Relaxed structures: F-43m CdTe(110) on P41212 MgAs4(100)

6 cells of CdTe(110) on 2 of MgAs4(100), with [1-1-1] along [010]; the film is strained by −0.9% and −4.5% in the plane and +2.7% along its normal. The learned potential PET-MAD placed the film on the substrate, for up to three pairs of terminations. DFT then relaxed up to 6 Å on each side of the interface, with the rest of the substrate held and the rest of the film rigid, and the same atoms of each slab alone.

The interface (144 As, 60 Cd, 36 Mg and 60 Te atoms), relaxed in r2SCAN+rVV10:
300
Lattice="10.801 0 0 0 15.8457 0 0 0 61.44" pbc="T T F"
As 3.163 13.802 6.784
As 8.564 13.802 6.784
Mg 1.707 11.593 6.988
Mg 7.108 11.593 6.988
As 2.862 9.39 7.504
As 8.262 9.39 7.504
As 0.354 0.22 8.027
As 5.755 0.22 8.027
As 4.816 12.487 7.987
As 10.216 12.487 7.987
As 2.418 14.98 8.79
As 7.819 14.98 8.79
Mg 1.173 8.073 9.048
Mg 6.573 8.073 9.048
As 5.264 2.165 9.155
As 10.665 2.165 9.155
As 3.48 10.894 9.329
As 8.881 10.894 9.329
As 4.889 5.956 9.468
As 10.289 5.956 9.468
As 0.485 13.808 9.768
As 5.886 13.808 9.768
As 1.848 3.292 10.011
As 7.248 3.292 10.011
As 0.074 10.016 10.405
As 5.475 10.016 10.405
As 3.167 7.163 10.677
As 8.568 7.163 10.677
Mg 4.325 0.043 10.76
Mg 9.725 0.043 10.76
As 0.377 4.742 11.372
As 5.778 4.742 11.372
Mg 1.678 11.896 11.396
Mg 7.079 11.896 11.396
As 2.805 1.98 11.813
As 8.206 1.98 11.813
As 4.465 8.673 12.122
As 9.866 8.673 12.122
As 3.265 13.885 12.266
As 8.665 13.885 12.266
As 2.162 5.942 12.509
As 7.563 5.942 12.509
As 0.946 0.746 12.746
As 6.346 0.746 12.746
As 2.577 9.904 12.924
As 7.977 9.904 12.924
As 5.04 12.63 13.332
As 10.44 12.63 13.332
Mg 3.766 3.961 13.452
Mg 9.167 3.961 13.452
Mg 1.066 7.923 14.02
Mg 6.467 7.923 14.02
As 2.34 15.1 14.14
As 7.74 15.1 14.14
As 5.277 1.98 14.548
As 10.677 1.98 14.548
As 3.646 11.138 14.725
As 9.047 11.138 14.725
As 4.862 5.942 14.962
As 10.263 5.942 14.962
As 0.538 13.865 15.21
As 5.939 13.865 15.21
As 1.754 3.215 15.446
As 7.155 3.215 15.446
As 0.124 9.903 15.624
As 5.524 9.903 15.624
As 3.061 7.177 16.032
As 8.461 7.177 16.032
Mg 4.334 0 16.152
Mg 9.735 0 16.152
Mg 1.634 11.884 16.72
Mg 7.035 11.884 16.72
As 0.361 4.708 16.84
As 5.761 4.708 16.84
As 2.824 1.981 17.248
As 8.224 1.981 17.248
As 4.455 8.669 17.426
As 9.855 8.669 17.426
As 3.238 13.865 17.663
As 8.639 13.865 17.663
As 2.162 5.942 17.91
As 7.563 5.942 17.91
As 0.946 0.746 18.147
As 6.346 0.746 18.147
As 2.577 9.904 18.324
As 7.977 9.904 18.324
As 5.04 12.63 18.732
As 10.44 12.63 18.732
Mg 3.766 3.961 18.852
Mg 9.167 3.961 18.852
Mg 1.066 7.923 19.42
Mg 6.467 7.923 19.42
As 2.34 15.1 19.541
As 7.74 15.1 19.541
As 5.277 1.98 19.948
As 10.677 1.98 19.948
As 3.646 11.138 20.126
As 9.047 11.138 20.126
As 4.862 5.942 20.363
As 10.263 5.942 20.363
As 0.538 13.865 20.61
As 5.939 13.865 20.61
As 1.754 3.215 20.847
As 7.155 3.215 20.847
As 0.124 9.903 21.025
As 5.524 9.903 21.025
As 3.061 7.177 21.432
As 8.461 7.177 21.432
Mg 4.334 0 21.553
Mg 9.735 0 21.553
Mg 1.634 11.884 22.12
Mg 7.035 11.884 22.12
As 0.361 4.708 22.241
As 5.761 4.708 22.241
As 2.824 1.981 22.649
As 8.224 1.981 22.649
As 4.455 8.669 22.826
As 9.855 8.669 22.826
As 3.238 13.865 23.063
As 8.639 13.865 23.063
As 2.162 5.942 23.31
As 7.563 5.942 23.31
As 0.946 0.746 23.547
As 6.346 0.746 23.547
As 2.577 9.904 23.725
As 7.977 9.904 23.725
As 5.04 12.63 24.133
As 10.44 12.63 24.133
Mg 3.766 3.961 24.253
Mg 9.167 3.961 24.253
Mg 1.066 7.923 24.821
Mg 6.467 7.923 24.821
As 2.34 15.1 24.941
As 7.74 15.1 24.941
As 5.277 1.98 25.349
As 10.677 1.98 25.349
As 3.646 11.138 25.526
As 9.047 11.138 25.526
As 10.211 5.946 25.831
As 4.788 6.03 25.8
As 6.008 13.827 26.03
As 0.528 13.864 26.009
As 7.155 3.248 26.142
As 1.742 3.227 26.253
As 0.051 9.84 26.426
As 5.484 9.91 26.511
Mg 4.393 0.012 26.845
As 8.417 7.191 26.946
Mg 9.699 15.822 26.897
As 3.015 7.268 26.974
Mg 1.635 11.796 27.366
As 5.87 4.791 27.568
Mg 7.145 11.787 27.611
As 0.427 4.768 27.684
As 8.278 2.056 27.927
As 2.816 1.923 28.009
As 3.291 13.857 28.131
As 9.814 8.668 28.33
As 4.38 8.78 28.396
As 8.702 13.933 28.698
As 0.776 0.854 28.901
As 6.333 1.053 28.908
As 7.482 6.03 28.872
As 2.032 6.13 28.892
Mg 3.763 4.175 29.043
As 2.313 9.92 29.128
As 7.943 9.841 29.338
Mg 9.247 4.043 29.429
As 4.914 12.684 29.489
As 10.483 12.277 29.558
As 2.268 15.002 29.965
As 7.424 15.314 30.412
As 5.149 2.459 30.572
As 10.316 1.883 30.715
As 3.193 11.466 30.755
Mg 10.001 15.086 30.847
As 9.191 10.935 31.112
As 1.329 13.092 31.279
As 5.575 14.106 31.336
Mg 4.026 0.315 31.475
Cd 10.66 8.999 32.309
Te 9.826 6.055 32.44
Te 2.538 8.143 32.631
Te 6.432 3.236 32.824
Te 6.412 10.399 32.983
Cd 10.66 1.255 33.233
Cd 7.141 13.021 33.217
Cd 3.685 10.591 33.292
Cd 7.297 6.048 33.38
Te 9.636 14.286 33.48
Te 2.582 0.773 33.675
Cd 3.894 3.195 33.978
Cd 10.409 5.072 35.05
Cd 3.119 7.509 35.224
Te 9.943 9.689 35.247
Te 2.582 12.284 35.29
Te 6.213 14.947 35.313
Cd 10.568 12.408 35.412
Cd 6.99 1.756 35.473
Te 5.976 7.165 35.485
Te 9.702 2.323 35.575
Te 2.402 4.784 35.588
Cd 7.18 9.765 35.561
Cd 3.487 14.864 35.677
Te 2.557 0.607 37.764
Cd 10.57 0.647 37.765
Te 6.158 3.248 37.764
Cd 3.369 3.288 37.765
Cd 6.969 5.929 37.765
Te 9.758 5.889 37.764
Te 2.557 8.529 37.764
Cd 10.57 8.569 37.765
Cd 3.369 11.211 37.765
Te 6.158 11.17 37.764
Te 9.758 13.811 37.764
Cd 6.969 13.851 37.765
Te 9.758 1.927 40.135
Cd 6.969 1.967 40.136
Te 2.557 4.568 40.135
Cd 10.57 4.608 40.136
Cd 3.369 7.249 40.136
Te 6.158 7.209 40.135
Te 9.758 9.85 40.135
Cd 6.969 9.89 40.136
Te 2.557 12.491 40.135
Cd 10.57 12.531 40.136
Te 6.158 15.132 40.135
Cd 3.369 15.172 40.136
Te 2.557 0.607 42.506
Cd 10.57 0.647 42.507
Te 6.158 3.248 42.506
Cd 3.369 3.288 42.507
Cd 6.969 5.929 42.507
Te 9.758 5.889 42.506
Te 2.557 8.529 42.506
Cd 10.57 8.569 42.507
Cd 3.369 11.211 42.507
Te 6.158 11.17 42.506
Te 9.758 13.811 42.506
Cd 6.969 13.851 42.507
Te 9.758 1.927 44.876
Cd 6.969 1.967 44.877
Te 2.557 4.568 44.876
Cd 10.57 4.608 44.877
Cd 3.369 7.249 44.877
Te 6.158 7.209 44.876
Te 9.758 9.85 44.876
Cd 6.969 9.89 44.877
Te 2.557 12.491 44.876
Cd 10.57 12.531 44.877
Te 6.158 15.132 44.876
Cd 3.369 15.172 44.877
Te 2.557 0.607 47.247
Cd 10.57 0.647 47.248
Te 6.158 3.248 47.247
Cd 3.369 3.288 47.248
Cd 6.969 5.929 47.248
Te 9.758 5.889 47.247
Te 2.557 8.529 47.247
Cd 10.57 8.569 47.248
Cd 3.369 11.211 47.248
Te 6.158 11.17 47.247
Te 9.758 13.811 47.247
Cd 6.969 13.851 47.248
Te 9.758 1.927 49.618
Cd 6.969 1.967 49.619
Te 2.557 4.568 49.618
Cd 10.57 4.608 49.619
Cd 3.369 7.249 49.619
Te 6.158 7.209 49.618
Te 9.758 9.85 49.618
Cd 6.969 9.89 49.619
Te 2.557 12.491 49.618
Cd 10.57 12.531 49.619
Te 6.158 15.132 49.618
Cd 3.369 15.172 49.619
Te 2.533 0.666 51.92
Te 6.133 3.307 51.92
Te 9.734 5.948 51.92
Te 2.533 8.588 51.92
Te 6.133 11.229 51.92
Te 9.734 13.87 51.92
Cd 10.538 0.731 52.08
Cd 3.337 3.372 52.08
Cd 6.937 6.013 52.08
Cd 10.538 8.654 52.08
Cd 3.337 11.295 52.08
Cd 6.937 13.936 52.08
Cd 7.236 1.559 53.739
Cd 0.035 4.2 53.739
Cd 3.636 6.841 53.739
Cd 7.236 9.482 53.739
Cd 0.035 12.123 53.739
Cd 3.636 14.764 53.739
Te 9.851 1.773 54.589
Te 2.651 4.414 54.589
Te 6.251 7.054 54.589
Te 9.851 9.695 54.589
Te 2.651 12.336 54.589
Te 6.251 14.977 54.589

The strained slab of F-43m CdTe(110) alone (60 Cd and 60 Te atoms), relaxed in r2SCAN+rVV10:
120
Lattice="10.801 0 0 0 15.8457 0 0 0 35.84" pbc="T T F"
Te 2.609 0.71 7.024
Te 6.21 3.352 7.024
Te 9.812 5.993 7.023
Te 2.608 8.633 7.023
Te 6.209 11.274 7.022
Te 9.809 13.916 7.025
Cd 10.796 0.495 7.873
Cd 3.597 3.135 7.874
Cd 7.198 5.777 7.874
Cd 10.796 8.418 7.872
Cd 3.594 11.059 7.873
Cd 7.196 13.7 7.873
Cd 6.895 2.309 9.53
Cd 10.495 4.951 9.529
Cd 3.295 7.592 9.529
Cd 6.895 10.233 9.529
Cd 10.496 12.873 9.529
Cd 3.294 15.514 9.53
Te 9.692 2.244 9.69
Te 2.491 4.886 9.69
Te 6.092 7.526 9.69
Te 9.692 10.167 9.69
Te 2.492 12.807 9.69
Te 6.092 15.448 9.69
Te 2.518 0.862 11.993
Cd 10.531 0.902 11.994
Cd 3.33 3.543 11.994
Te 6.119 3.503 11.993
Te 9.719 6.144 11.993
Cd 6.931 6.184 11.994
Te 2.518 8.784 11.993
Cd 10.531 8.825 11.994
Te 6.119 11.425 11.993
Cd 3.33 11.466 11.994
Cd 6.931 14.106 11.994
Te 9.719 14.066 11.993
Cd 6.931 2.222 14.365
Te 9.719 2.182 14.364
Te 2.518 4.823 14.364
Cd 10.531 4.863 14.365
Cd 3.33 7.504 14.365
Te 6.119 7.464 14.364
Cd 6.931 10.145 14.365
Te 9.719 10.105 14.364
Te 2.518 12.746 14.364
Cd 10.531 12.786 14.365
Cd 3.33 15.427 14.365
Te 6.119 15.387 14.364
Te 2.518 0.862 16.735
Cd 10.531 0.902 16.736
Cd 3.33 3.543 16.736
Te 6.119 3.503 16.735
Te 9.719 6.144 16.735
Cd 6.931 6.184 16.736
Te 2.518 8.784 16.735
Cd 10.531 8.825 16.736
Te 6.119 11.425 16.735
Cd 3.33 11.466 16.736
Cd 6.931 14.106 16.736
Te 9.719 14.066 16.735
Cd 6.931 2.222 19.107
Te 9.719 2.182 19.106
Te 2.518 4.823 19.106
Cd 10.531 4.863 19.107
Cd 3.33 7.504 19.107
Te 6.119 7.464 19.106
Cd 6.931 10.145 19.107
Te 9.719 10.105 19.106
Te 2.518 12.746 19.106
Cd 10.531 12.786 19.107
Cd 3.33 15.427 19.107
Te 6.119 15.387 19.106
Te 2.518 0.862 21.477
Cd 10.531 0.902 21.478
Cd 3.33 3.543 21.478
Te 6.119 3.503 21.477
Te 9.719 6.144 21.477
Cd 6.931 6.184 21.478
Te 2.518 8.784 21.477
Cd 10.531 8.825 21.478
Te 6.119 11.425 21.477
Cd 3.33 11.466 21.478
Cd 6.931 14.106 21.478
Te 9.719 14.066 21.477
Cd 6.931 2.222 23.849
Te 9.719 2.182 23.848
Te 2.518 4.823 23.848
Cd 10.531 4.863 23.849
Cd 3.33 7.504 23.849
Te 6.119 7.464 23.848
Cd 6.931 10.145 23.849
Te 9.719 10.105 23.848
Te 2.518 12.746 23.848
Cd 10.531 12.786 23.849
Cd 3.33 15.427 23.849
Te 6.119 15.387 23.848
Te 2.494 0.921 26.15
Te 6.094 3.562 26.15
Te 9.695 6.202 26.15
Te 2.494 8.843 26.15
Te 6.094 11.484 26.15
Te 9.695 14.125 26.15
Cd 10.499 0.986 26.309
Cd 3.298 3.627 26.309
Cd 6.898 6.268 26.309
Cd 10.499 8.909 26.309
Cd 3.298 11.55 26.309
Cd 6.898 14.191 26.309
Cd 7.197 1.814 27.968
Cd 10.797 4.455 27.968
Cd 3.597 7.096 27.968
Cd 7.197 9.737 27.968
Cd 10.797 12.378 27.968
Cd 3.597 15.019 27.968
Te 9.812 2.028 28.818
Te 2.612 4.669 28.818
Te 6.212 7.31 28.818
Te 9.812 9.95 28.818
Te 2.612 12.591 28.818
Te 6.212 15.232 28.818

The interface (144 As, 60 Cd, 36 Mg and 60 Te atoms), relaxed in r2SCAN+rVV10:
300
Lattice="10.801 0 0 0 15.8457 0 0 0 64" pbc="T T F"
Mg 4.222 0.405 7.349
Mg 9.622 0.405 7.349
As 2.732 2.511 7.271
As 8.133 2.511 7.271
As 3.221 13.855 7.759
As 8.621 13.855 7.759
As 1.204 1.001 8.308
As 6.605 1.001 8.308
As 4.999 12.583 8.839
As 10.4 12.583 8.839
Mg 3.665 3.809 9.373
Mg 9.066 3.809 9.373
As 2.402 15.122 9.662
As 7.803 15.122 9.662
As 5.34 1.953 10.149
As 10.741 1.953 10.149
As 3.64 11.221 10.324
As 9.041 11.221 10.324
As 4.871 5.984 10.44
As 10.271 5.984 10.44
As 0.599 13.863 10.662
As 5.999 13.863 10.662
As 1.708 3.222 11.108
As 7.108 3.222 11.108
As 0.035 9.971 11.105
As 5.436 9.971 11.105
As 3.026 7.196 11.486
As 8.427 7.196 11.486
Mg 4.367 15.784 11.637
Mg 9.768 15.784 11.637
Mg 1.687 11.908 12.186
Mg 7.087 11.908 12.186
As 0.295 4.761 12.366
As 5.695 4.761 12.366
As 2.847 1.95 12.806
As 8.248 1.95 12.806
As 4.453 8.678 12.892
As 9.853 8.678 12.892
As 3.256 13.863 13.167
As 8.657 13.863 13.167
As 2.162 5.942 13.399
As 7.563 5.942 13.399
As 0.946 0.746 13.636
As 6.346 0.746 13.636
As 2.577 9.904 13.814
As 7.977 9.904 13.814
As 5.04 12.63 14.222
As 10.44 12.63 14.222
Mg 3.766 3.961 14.342
Mg 9.167 3.961 14.342
Mg 1.066 7.923 14.91
Mg 6.467 7.923 14.91
As 2.34 15.1 15.03
As 7.74 15.1 15.03
As 5.277 1.98 15.438
As 10.677 1.98 15.438
As 3.646 11.138 15.615
As 9.047 11.138 15.615
As 4.862 5.942 15.852
As 10.263 5.942 15.852
As 0.538 13.865 16.099
As 5.939 13.865 16.099
As 1.754 3.215 16.337
As 7.155 3.215 16.337
As 0.124 9.903 16.514
As 5.524 9.903 16.514
As 3.061 7.177 16.922
As 8.461 7.177 16.922
Mg 4.334 0 17.042
Mg 9.735 0 17.042
Mg 1.634 11.884 17.61
Mg 7.035 11.884 17.61
As 0.361 4.708 17.73
As 5.761 4.708 17.73
As 2.824 1.981 18.138
As 8.224 1.981 18.138
As 4.455 8.669 18.316
As 9.855 8.669 18.316
As 3.238 13.865 18.552
As 8.639 13.865 18.552
As 2.162 5.942 18.8
As 7.563 5.942 18.8
As 0.946 0.746 19.037
As 6.346 0.746 19.037
As 2.577 9.904 19.214
As 7.977 9.904 19.214
As 5.04 12.63 19.622
As 10.44 12.63 19.622
Mg 3.766 3.961 19.742
Mg 9.167 3.961 19.742
Mg 1.066 7.923 20.31
Mg 6.467 7.923 20.31
As 2.34 15.1 20.43
As 7.74 15.1 20.43
As 5.277 1.98 20.838
As 10.677 1.98 20.838
As 3.646 11.138 21.016
As 9.047 11.138 21.016
As 4.862 5.942 21.253
As 10.263 5.942 21.253
As 0.538 13.865 21.5
As 5.939 13.865 21.5
As 1.754 3.215 21.737
As 7.155 3.215 21.737
As 0.124 9.903 21.915
As 5.524 9.903 21.915
As 3.061 7.177 22.322
As 8.461 7.177 22.322
Mg 4.334 0 22.443
Mg 9.735 0 22.443
Mg 1.634 11.884 23.011
Mg 7.035 11.884 23.011
As 0.361 4.708 23.131
As 5.761 4.708 23.131
As 2.824 1.981 23.538
As 8.224 1.981 23.538
As 4.455 8.669 23.716
As 9.855 8.669 23.716
As 3.238 13.865 23.953
As 8.639 13.865 23.953
As 2.162 5.942 24.2
As 7.563 5.942 24.2
As 0.946 0.746 24.437
As 6.346 0.746 24.437
As 2.577 9.904 24.615
As 7.977 9.904 24.615
As 5.04 12.63 25.023
As 10.44 12.63 25.023
Mg 3.766 3.961 25.143
Mg 9.167 3.961 25.143
Mg 1.066 7.923 25.711
Mg 6.467 7.923 25.711
As 2.34 15.1 25.831
As 7.74 15.1 25.831
As 5.277 1.98 26.239
As 10.677 1.98 26.239
As 3.646 11.138 26.416
As 9.047 11.138 26.416
As 4.86 5.926 26.705
As 10.267 5.917 26.692
As 0.562 13.849 26.896
As 5.971 13.854 26.893
As 1.731 3.26 27.149
As 7.13 3.268 27.14
As 0.149 9.917 27.245
As 5.536 9.914 27.284
As 8.413 7.099 27.741
As 3.006 7.107 27.764
Mg 4.352 15.823 27.799
Mg 9.745 15.784 27.832
Mg 1.679 11.892 28.397
Mg 7.078 11.91 28.415
As 0.338 4.68 28.61
As 5.741 4.68 28.614
As 9.856 8.648 28.972
As 4.431 8.655 29.025
As 2.779 2.114 29.063
As 8.22 2.143 29.054
As 3.295 13.887 29.264
As 8.752 13.816 29.424
As 6.645 0.542 29.487
As 1.158 0.563 29.523
As 2.225 5.833 29.689
As 7.643 5.825 29.679
As 8.054 9.9 29.923
As 2.651 9.942 29.979
As 5.111 12.664 30.32
As 10.589 12.538 30.457
Mg 6.443 7.988 30.748
Mg 0.997 7.992 30.753
As 2.449 15.14 31.171
As 7.825 15.16 31.255
As 3.832 11.117 31.731
As 9.266 10.864 31.773
As 5.832 14.04 32.201
As 0.664 13.856 32.275
As 5.631 9.766 32.567
As 10.798 9.315 32.832
Mg 7.119 11.893 32.859
Mg 1.52 11.457 33.218
Te 10.368 5.131 34.825
Cd 9.592 7.908 34.813
Te 3.111 2.318 34.902
Te 6.823 7.31 34.951
Te 6.765 15.584 35.087
Cd 5.693 9.823 35.284
Te 10.121 12.783 35.283
Te 2.93 10.316 35.405
Cd 2.132 4.776 35.704
Cd 5.681 2.158 35.838
Cd 9.373 15.377 35.897
Cd 1.929 12.743 36.242
Cd 9.656 4.112 37.32
Cd 2.379 1.359 37.423
Te 6.607 11.533 37.436
Cd 6.112 6.509 37.489
Te 10.176 8.887 37.492
Cd 6.073 14.305 37.49
Te 3.272 6.402 37.627
Te 10.399 1.317 37.688
Te 6.869 3.799 37.677
Cd 2.113 8.955 37.737
Cd 9.395 11.546 37.716
Te 3.257 14.529 37.763
Te 3.158 2.415 39.943
Cd 5.947 2.455 39.944
Cd 2.346 5.096 39.944
Te 10.359 5.056 39.943
Te 6.759 7.697 39.943
Cd 9.547 7.737 39.944
Te 3.158 10.338 39.943
Cd 5.947 10.378 39.944
Cd 2.346 13.019 39.944
Te 10.359 12.979 39.943
Te 6.759 15.62 39.943
Cd 9.547 15.66 39.944
Cd 2.346 1.135 42.315
Te 10.359 1.095 42.314
Te 6.759 3.736 42.314
Cd 9.547 3.776 42.315
Te 3.158 6.377 42.314
Cd 5.947 6.417 42.315
Te 10.359 9.018 42.314
Cd 2.346 9.058 42.315
Te 6.759 11.659 42.314
Cd 9.547 11.699 42.315
Te 3.158 14.3 42.314
Cd 5.947 14.34 42.315
Te 3.158 2.415 44.684
Cd 5.947 2.455 44.686
Cd 2.346 5.096 44.686
Te 10.359 5.056 44.684
Te 6.759 7.697 44.684
Cd 9.547 7.737 44.686
Te 3.158 10.338 44.684
Cd 5.947 10.378 44.686
Cd 2.346 13.019 44.686
Te 10.359 12.979 44.684
Te 6.759 15.62 44.684
Cd 9.547 15.66 44.686
Cd 2.346 1.135 47.056
Te 10.359 1.095 47.055
Te 6.759 3.736 47.055
Cd 9.547 3.776 47.056
Te 3.158 6.377 47.055
Cd 5.947 6.417 47.056
Te 10.359 9.018 47.055
Cd 2.346 9.058 47.056
Te 6.759 11.659 47.055
Cd 9.547 11.699 47.056
Te 3.158 14.3 47.055
Cd 5.947 14.34 47.056
Te 3.158 2.415 49.426
Cd 5.947 2.455 49.427
Cd 2.346 5.096 49.427
Te 10.359 5.056 49.426
Te 6.759 7.697 49.426
Cd 9.547 7.737 49.427
Te 3.158 10.338 49.426
Cd 5.947 10.378 49.427
Cd 2.346 13.019 49.427
Te 10.359 12.979 49.426
Te 6.759 15.62 49.426
Cd 9.547 15.66 49.427
Cd 2.346 1.135 51.798
Te 10.359 1.095 51.797
Te 6.759 3.736 51.797
Cd 9.547 3.776 51.798
Te 3.158 6.377 51.797
Cd 5.947 6.417 51.798
Te 10.359 9.018 51.797
Cd 2.346 9.058 51.798
Te 6.759 11.659 51.797
Cd 9.547 11.699 51.798
Te 3.158 14.3 51.797
Cd 5.947 14.34 51.798
Te 3.183 2.474 54.099
Te 10.383 5.115 54.099
Te 6.783 7.756 54.099
Te 3.183 10.397 54.099
Te 10.383 13.038 54.099
Te 6.783 15.679 54.099
Cd 5.979 2.54 54.259
Cd 2.379 5.181 54.259
Cd 9.579 7.822 54.259
Cd 5.979 10.463 54.259
Cd 2.379 13.104 54.259
Cd 9.579 15.745 54.259
Cd 2.08 0.727 55.918
Cd 9.28 3.368 55.918
Cd 5.68 6.009 55.918
Cd 2.08 8.65 55.918
Cd 9.28 11.291 55.918
Cd 5.68 13.932 55.918
Te 10.266 0.941 56.768
Te 6.665 3.582 56.768
Te 3.065 6.222 56.768
Te 10.266 8.863 56.768
Te 6.665 11.504 56.768
Te 3.065 14.145 56.768
